Relaxed structures from a DFT study of Si on In's site at the P core of the 30° Shockley partial in InP (F-43m)

They can include metastable forms and reference structures, such as a clean host or a free molecule. Learned potentials proposed many of the starting structures, and made any amorphous part.

The defect in the dipole's cell (In287P288Si, charge -1), relaxed in r2SCAN:
576
Lattice="22.3452 -20.4671 0.9988 21.172 20.4671 -0.9253 0 0 16.707" pbc="T T T"
P 13.012 9.788 -0.403
In 27.574 7.261 -0.255
P 27.569 9.833 -0.257
In 15.439 10.631 -0.273
In 29.976 10.703 -0.348
P 17.894 6.375 -0.227
P 25.168 6.398 -0.194
In 20.31 7.223 -0.19
P 20.295 9.782 -0.204
In 22.709 10.637 -0.2
P 15.473 13.194 -0.245
P 22.73 13.194 -0.159
In 17.898 14.044 -0.167
In 25.138 14.059 -0.198
In 25.227 3.837 -0.134
P 17.965 16.602 -0.07
P 25.161 16.609 -0.108
In 22.942 0.421 0.024
In 20.39 17.47 -0.045
P 13.326 -0.489 0.081
In 27.996 -2.984 0.236
In 13.459 -3.038 0.259
P 30.53 -7.236 0.394
P 32.974 -3.744 0.372
Si 11.148 -6.4 0.471
In 32.95 -6.327 0.486
P 11.108 -4.123 0.461
P 8.979 -7.172 0.602
In 6.385 -2.96 0.758
In 35.415 -2.927 0.853
P 6.519 -0.419 0.931
In 4.158 0.443 0.972
P 42.941 -0.44 1.125
In 40.555 0.427 1.183
P 35.615 -0.393 1.285
P 4.427 2.992 1.255
In 6.898 3.775 1.34
P 6.936 6.352 1.44
In 35.925 3.891 1.523
P 35.97 6.446 1.562
In 9.368 7.188 1.618
P 9.822 -0.65 1.747
P 11.879 2.894 1.739
P 33.52 3.132 1.691
In 31.147 7.294 1.701
P 31.127 9.847 1.735
In 11.797 10.666 1.666
In 14.276 3.802 1.848
P 14.244 6.369 1.764
P 28.765 6.397 1.828
In 16.665 7.22 1.85
P 16.66 9.783 1.825
In 26.328 10.64 1.837
In 28.826 3.832 1.888
P 21.531 6.378 1.903
In 23.941 7.229 1.893
P 23.921 9.786 1.882
In 19.08 10.634 1.881
P 19.108 13.194 1.922
P 26.367 13.191 1.856
In 21.526 14.052 1.937
P 31.262 -0.455 1.98
P 19.179 2.976 1.952
P 26.429 2.973 1.957
In 21.591 3.821 1.967
P 21.579 16.609 2.036
In 23.995 17.483 2.003
P 16.894 -0.421 2.141
P 24.176 -0.443 2.107
In 19.303 0.424 2.111
In 26.575 0.417 2.071
In 12.06 0.346 2.16
P 19.526 -17.479 2.304
In 21.938 -16.62 2.261
P 22.008 -14.06 2.343
In 21.99 -6.392 2.339
P 21.926 -3.838 2.258
In 17.069 -2.966 2.278
In 24.341 -2.995 2.268
In 33.504 0.663 2.333
In 17.204 -13.191 2.399
In 24.428 -13.214 2.353
P 24.447 -10.653 2.378
P 17.204 -10.635 2.425
In 19.614 -9.792 2.376
In 26.873 -9.82 2.424
P 26.856 -7.257 2.388
P 19.575 -7.236 2.353
P 12.22 -7.139 2.369
In 14.703 -6.353 2.383
P 14.663 -3.811 2.375
P 29.232 -3.844 2.357
In 31.651 -2.954 2.396
In 12.338 -9.749 2.499
In 29.279 -6.403 2.462
P 31.731 -10.696 2.566
P 34.166 -7.222 2.603
In 9.918 -3.011 2.552
In 7.599 -6.4 2.718
In 36.601 -6.4 2.831
P 7.542 -3.881 2.816
P 36.658 -3.838 2.924
In 39.106 -3.007 3.025
In 7.906 0.355 3.024
P 3.008 -0.427 3.089
In 0.613 0.433 3.162
P 39.361 -0.457 3.252
In 36.973 0.376 3.358
P 8.124 2.909 3.449
P 37.096 2.963 3.574
In 34.759 7.317 3.642
P 10.587 6.304 3.736
In 10.575 3.713 3.755
In 32.379 3.994 3.804
P 32.343 6.527 3.794
In 13.001 7.205 3.833
P 13.011 9.783 3.774
In 29.92 10.655 3.843
In 27.554 7.236 3.92
P 27.523 9.791 3.921
In 15.435 10.635 3.902
P 15.464 13.201 3.931
P 15.526 2.97 3.97
P 30.036 2.972 3.962
In 17.947 3.817 4.027
In 25.214 3.82 4.037
P 17.892 6.376 3.951
P 25.151 6.378 3.979
In 20.31 7.224 3.986
P 20.296 9.783 3.97
In 22.71 10.638 3.974
P 22.743 13.196 4.01
In 17.891 14.045 4.013
In 25.16 14.056 3.968
In 30.121 0.389 4.106
P 22.813 2.968 4.061
P 17.95 16.604 4.119
P 25.179 16.611 4.076
In 20.375 17.47 4.133
P 27.733 -0.454 4.194
P 20.563 -0.438 4.183
In 15.647 0.422 4.222
In 22.96 0.414 4.178
P 23.138 -17.473 4.345
In 25.568 -16.623 4.346
In 20.704 -2.989 4.332
In 18.318 -16.627 4.402
P 25.635 -14.061 4.444
In 20.8 -13.21 4.436
P 23.204 -7.246 4.435
In 18.334 -6.386 4.421
P 25.565 -3.853 4.375
P 18.297 -3.834 4.354
In 27.983 -2.998 4.419
P 13.225 -0.425 4.351
P 18.389 -14.063 4.476
In 28.069 -13.23 4.512
P 28.095 -10.661 4.526
P 20.813 -10.649 4.463
In 15.987 -9.781 4.507
In 23.23 -9.805 4.462
P 15.911 -7.23 4.465
In 25.627 -6.41 4.465
P 32.987 -3.733 4.546
In 13.463 -2.962 4.477
P 13.568 -10.589 4.569
In 30.523 -9.807 4.633
P 30.532 -7.23 4.572
In 11.093 -6.333 4.629
In 32.953 -6.319 4.662
P 11.061 -3.78 4.704
P 8.737 -7.266 4.805
In 6.418 -2.998 4.95
In 35.453 -2.97 5.024
P 6.667 -0.447 5.126
In 33.585 0.657 5.131
In 4.257 0.43 5.175
P 42.895 -0.437 5.297
In 40.503 0.43 5.377
P 4.439 2.986 5.435
P 35.828 -0.468 5.487
In 6.887 3.811 5.509
P 6.933 6.376 5.612
In 35.944 3.914 5.668
P 35.964 6.469 5.717
In 9.369 7.196 5.795
In 11.798 10.668 5.842
P 11.836 2.882 5.934
P 33.561 3.11 5.861
P 14.232 6.356 5.947
In 31.136 7.296 5.904
P 31.128 9.838 5.917
In 14.266 3.786 6.033
In 28.813 3.828 6.03
P 28.756 6.388 6.001
In 16.657 7.214 6.027
P 16.655 9.777 5.998
In 26.312 10.625 6.021
P 19.194 2.977 6.125
P 26.417 2.967 6.129
In 21.603 3.821 6.143
P 21.53 6.377 6.079
In 23.939 7.222 6.068
P 23.906 9.777 6.062
In 19.077 10.628 6.056
P 19.109 13.187 6.093
P 26.308 13.176 6.063
In 21.528 14.047 6.107
P 31.465 -0.383 6.183
P 21.574 16.604 6.205
In 23.986 17.479 6.181
P 24.148 -0.451 6.287
P 16.978 -0.434 6.26
In 19.367 0.426 6.257
In 26.536 0.411 6.266
In 21.929 -16.618 6.438
P 21.919 -3.841 6.432
In 17.102 -2.982 6.442
In 24.334 -3.002 6.445
P 19.513 -17.475 6.482
P 22.001 -14.057 6.521
In 24.422 -13.208 6.53
In 19.602 -9.788 6.548
P 19.553 -7.233 6.516
In 21.973 -6.396 6.51
P 14.716 -3.857 6.516
P 29.256 -3.82 6.531
In 12.095 0.387 6.544
In 17.201 -13.18 6.569
P 17.189 -10.625 6.593
P 24.445 -10.647 6.556
In 26.873 -9.812 6.607
P 26.862 -7.247 6.568
In 14.749 -6.403 6.589
In 29.288 -6.386 6.639
In 31.679 -2.909 6.571
P 31.732 -10.691 6.742
In 12.369 -9.818 6.692
P 12.353 -7.275 6.652
P 34.164 -7.221 6.779
In 7.534 -6.44 6.921
In 9.929 -3.1 6.931
In 36.6 -6.404 7.019
P 7.53 -3.904 7.031
P 36.645 -3.844 7.129
In 39.083 -2.989 7.21
P 2.992 -0.428 7.232
In 0.603 0.435 7.303
In 7.666 0.429 7.333
P 39.294 -0.433 7.458
In 36.907 0.471 7.603
P 8.09 2.954 7.625
P 9.938 -0.637 7.773
P 37.086 3.032 7.761
In 34.76 7.275 7.834
P 10.579 6.313 7.916
In 10.566 3.726 7.964
In 32.359 3.899 7.953
P 32.351 6.452 7.961
In 12.997 7.209 8.014
P 13.01 9.786 7.951
In 29.908 10.645 8.017
P 15.56 2.975 8.141
P 29.994 2.995 8.13
P 17.899 6.388 8.127
In 27.549 7.218 8.099
P 20.29 9.784 8.149
P 27.516 9.773 8.099
In 15.438 10.629 8.081
P 15.474 13.192 8.107
In 30.171 0.447 8.213
P 22.818 2.967 8.242
In 17.97 3.835 8.197
In 25.221 3.818 8.218
P 25.145 6.373 8.158
In 20.316 7.229 8.163
In 22.703 10.632 8.154
P 22.711 13.188 8.198
In 17.901 14.042 8.186
In 25.117 14.045 8.166
P 27.777 -0.44 8.343
P 17.957 16.6 8.281
P 25.141 16.595 8.26
In 20.38 17.468 8.307
P 20.56 -0.434 8.371
In 15.862 0.439 8.364
In 22.956 0.413 8.367
P 23.135 -17.474 8.517
In 25.565 -16.621 8.525
P 18.308 -3.837 8.537
In 20.71 -2.985 8.512
P 13.53 -0.485 8.462
In 18.323 -16.608 8.584
P 25.633 -14.06 8.616
In 20.795 -13.2 8.613
P 20.804 -10.639 8.639
In 23.224 -9.798 8.639
P 23.193 -7.24 8.61
In 18.357 -6.391 8.616
In 25.621 -6.405 8.64
P 25.569 -3.845 8.551
In 13.552 -3.035 8.628
In 27.991 -2.987 8.588
P 18.381 -14.045 8.654
In 28.069 -13.237 8.699
P 28.094 -10.667 8.706
In 15.984 -9.796 8.696
P 15.95 -7.244 8.681
P 30.529 -7.232 8.748
P 32.973 -3.742 8.725
P 13.576 -10.64 8.781
In 30.52 -9.809 8.811
In 11.184 -6.562 8.827
In 32.95 -6.324 8.839
P 11.236 -4.057 8.849
P 8.747 -7.285 8.982
In 6.363 -2.991 9.137
In 35.415 -2.924 9.204
P 6.426 -0.444 9.355
In 4.084 0.452 9.389
P 42.923 -0.44 9.458
In 40.541 0.431 9.522
P 35.614 -0.389 9.633
P 4.412 2.995 9.624
In 6.879 3.792 9.723
P 6.929 6.362 9.804
In 35.918 3.907 9.88
P 35.954 6.465 9.928
P 9.995 -0.656 10.027
P 33.518 3.132 10.045
In 9.365 7.192 9.982
In 11.797 10.668 10.021
P 11.901 2.909 10.087
P 14.25 6.379 10.12
In 31.141 7.278 10.054
P 31.132 9.821 10.081
In 14.307 3.817 10.202
In 28.823 3.819 10.243
P 28.759 6.379 10.181
In 16.672 7.228 10.207
In 23.942 7.228 10.247
P 16.66 9.787 10.18
P 23.911 9.783 10.239
In 19.08 10.635 10.239
In 26.317 10.634 10.192
P 26.324 13.187 10.237
P 31.26 -0.454 10.336
P 19.198 2.981 10.303
P 26.425 2.965 10.312
In 21.605 3.826 10.319
P 21.533 6.381 10.257
P 19.105 13.193 10.28
In 21.524 14.046 10.303
In 26.572 0.41 10.427
P 21.559 16.601 10.392
In 23.97 17.472 10.37
P 17.007 -0.431 10.484
P 24.172 -0.445 10.464
In 12.271 0.389 10.485
In 19.386 0.431 10.463
In 21.931 -16.615 10.614
P 21.923 -3.838 10.614
In 17.122 -2.981 10.628
In 24.338 -2.998 10.624
P 19.519 -17.475 10.654
P 22.001 -14.055 10.693
In 24.422 -13.211 10.706
P 24.441 -10.65 10.729
In 19.599 -9.788 10.733
P 26.851 -7.256 10.742
P 19.555 -7.232 10.719
In 21.975 -6.393 10.697
P 14.742 -3.866 10.72
P 29.228 -3.843 10.711
In 31.649 -2.954 10.75
In 33.504 0.663 10.688
In 17.192 -13.183 10.757
P 17.186 -10.626 10.787
In 26.869 -9.82 10.785
In 14.755 -6.412 10.787
In 29.275 -6.402 10.816
P 31.73 -10.693 10.92
In 12.381 -9.849 10.905
In 9.996 -3.113 10.864
P 12.375 -7.316 10.953
P 34.165 -7.221 10.955
In 7.548 -6.41 11.078
In 36.601 -6.4 11.183
P 7.576 -3.871 11.175
P 36.655 -3.838 11.276
In 39.102 -3.006 11.378
In 7.868 0.338 11.378
P 2.911 -0.438 11.454
In 0.543 0.44 11.514
P 39.358 -0.455 11.599
In 36.97 0.378 11.707
P 8.159 2.887 11.787
P 37.092 2.966 11.926
In 34.761 7.31 12.042
In 10.612 3.704 12.134
P 10.592 6.299 12.086
P 13.011 9.785 12.128
In 32.378 3.989 12.161
P 32.343 6.52 12.151
In 13.003 7.208 12.191
In 29.917 10.648 12.173
P 15.555 2.977 12.32
P 30.034 2.97 12.321
P 17.903 6.386 12.305
P 25.151 6.378 12.334
In 20.319 7.23 12.342
In 27.554 7.232 12.27
P 20.301 9.788 12.327
P 27.522 9.786 12.272
In 15.435 10.637 12.259
In 22.715 10.641 12.334
P 15.461 13.202 12.285
P 22.815 2.969 12.419
In 17.967 3.829 12.376
In 25.215 3.82 12.393
P 22.747 13.197 12.381
In 17.887 14.044 12.369
In 25.164 14.059 12.354
P 25.184 16.609 12.425
In 15.76 0.429 12.535
In 22.97 0.416 12.545
In 30.119 0.387 12.464
P 17.942 16.602 12.473
In 20.364 17.469 12.491
P 27.73 -0.453 12.554
P 13.388 -0.446 12.619
P 20.575 -0.435 12.566
P 23.123 -17.47 12.699
In 25.555 -16.615 12.715
P 25.561 -3.851 12.733
P 18.311 -3.836 12.73
In 20.714 -2.987 12.698
In 18.313 -16.625 12.754
P 18.385 -14.06 12.828
P 25.629 -14.055 12.797
In 20.797 -13.207 12.789
P 20.809 -10.646 12.816
In 23.227 -9.802 12.816
P 23.201 -7.244 12.788
In 18.34 -6.387 12.815
In 25.625 -6.408 12.819
In 13.507 -2.993 12.774
In 27.981 -2.998 12.775
In 28.069 -13.242 12.888
P 28.095 -10.669 12.884
In 15.986 -9.784 12.89
P 15.919 -7.234 12.906
P 30.531 -7.231 12.924
P 32.986 -3.733 12.899
P 13.571 -10.6 13.02
In 30.521 -9.808 12.99
In 11.138 -6.43 13.028
In 32.952 -6.319 13.015
P 11.152 -3.912 12.977
P 8.746 -7.277 13.145
In 6.411 -2.945 13.288
In 35.453 -2.97 13.377
P 6.564 -0.412 13.467
In 4.191 0.428 13.507
In 33.588 0.654 13.487
P 42.868 -0.438 13.663
In 40.483 0.429 13.735
P 35.832 -0.469 13.841
P 4.434 2.982 13.786
In 6.914 3.735 13.884
In 35.949 3.9 14.031
P 6.943 6.324 13.969
P 35.976 6.452 14.096
In 9.369 7.181 14.149
P 9.822 -0.657 14.237
P 33.562 3.107 14.218
In 11.795 10.665 14.196
P 11.887 2.89 14.277
P 14.247 6.367 14.297
In 31.139 7.294 14.256
P 31.124 9.841 14.258
In 14.285 3.799 14.382
In 28.813 3.834 14.387
P 21.537 6.382 14.436
P 28.758 6.397 14.356
In 16.665 7.222 14.381
In 23.948 7.231 14.424
P 16.66 9.784 14.353
P 23.925 9.788 14.418
In 19.08 10.632 14.412
In 26.332 10.642 14.372
P 19.108 13.19 14.45
P 26.379 13.193 14.434
P 31.466 -0.384 14.538
P 19.192 2.979 14.483
P 26.418 2.972 14.486
In 21.602 3.825 14.5
In 21.525 14.05 14.467
In 23.988 17.483 14.524
P 16.958 -0.429 14.646
In 19.351 0.427 14.633
In 26.536 0.416 14.628
P 21.575 16.605 14.557
P 24.148 -0.446 14.657
In 12.063 0.335 14.684
P 19.507 -17.478 14.834
In 21.921 -16.616 14.793
P 21.921 -3.838 14.801
In 17.094 -2.976 14.804
In 24.335 -2.997 14.806
P 22 -14.056 14.872
In 17.209 -13.186 14.932
In 24.421 -13.206 14.885
P 24.447 -10.645 14.906
In 19.613 -9.79 14.911
P 19.573 -7.235 14.891
P 26.865 -7.247 14.919
In 21.988 -6.392 14.873
P 14.696 -3.834 14.882
P 29.257 -3.821 14.885
In 31.679 -2.91 14.926
P 17.203 -10.632 14.962
In 26.875 -9.812 14.961
In 14.71 -6.368 15.006
In 29.29 -6.386 14.992
P 31.73 -10.702 15.094
In 12.344 -9.775 15.124
P 34.162 -7.224 15.132
In 9.944 -3.021 15.083
P 12.233 -7.182 15.282
In 7.607 -6.388 15.255
In 36.596 -6.404 15.374
P 7.554 -3.868 15.357
P 36.644 -3.845 15.484
In 39.083 -2.992 15.568
P 2.964 -0.428 15.582
In 7.978 0.31 15.654
In 0.587 0.438 15.664
P 39.3 -0.439 15.826
In 36.911 0.457 15.963
P 8.149 2.891 15.993
P 37.094 3.015 16.117
In 34.762 7.277 16.197
In 10.591 3.717 16.302
In 32.363 3.904 16.309
P 10.591 6.309 16.264
P 32.353 6.461 16.317
In 13.003 7.211 16.363
P 15.533 2.951 16.497
P 29.998 3.002 16.484
In 30.175 0.452 16.567
P 22.822 2.978 16.599
In 17.944 3.814 16.552
P 20.539 -0.428 16.747
P 27.783 -0.437 16.698
In 15.702 0.394 16.71
P 23.135 -17.471 16.867
In 18.328 -16.618 16.941
In 25.568 -16.62 16.872
P 18.289 -3.825 16.907
P 25.576 -3.843 16.906
In 20.698 -2.979 16.875
P 18.394 -14.056 17.009
P 25.635 -14.059 16.968
In 28.077 -13.25 17.043
In 20.804 -13.206 16.97
P 20.819 -10.646 16.994
In 23.236 -9.8 16.994
P 15.955 -7.235 17.047
P 23.21 -7.242 16.965
In 18.366 -6.378 16.975
In 25.633 -6.402 16.994
P 28.097 -10.676 17.054
In 15.997 -9.79 17.056
P 13.587 -10.629 17.158
In 30.522 -9.814 17.162
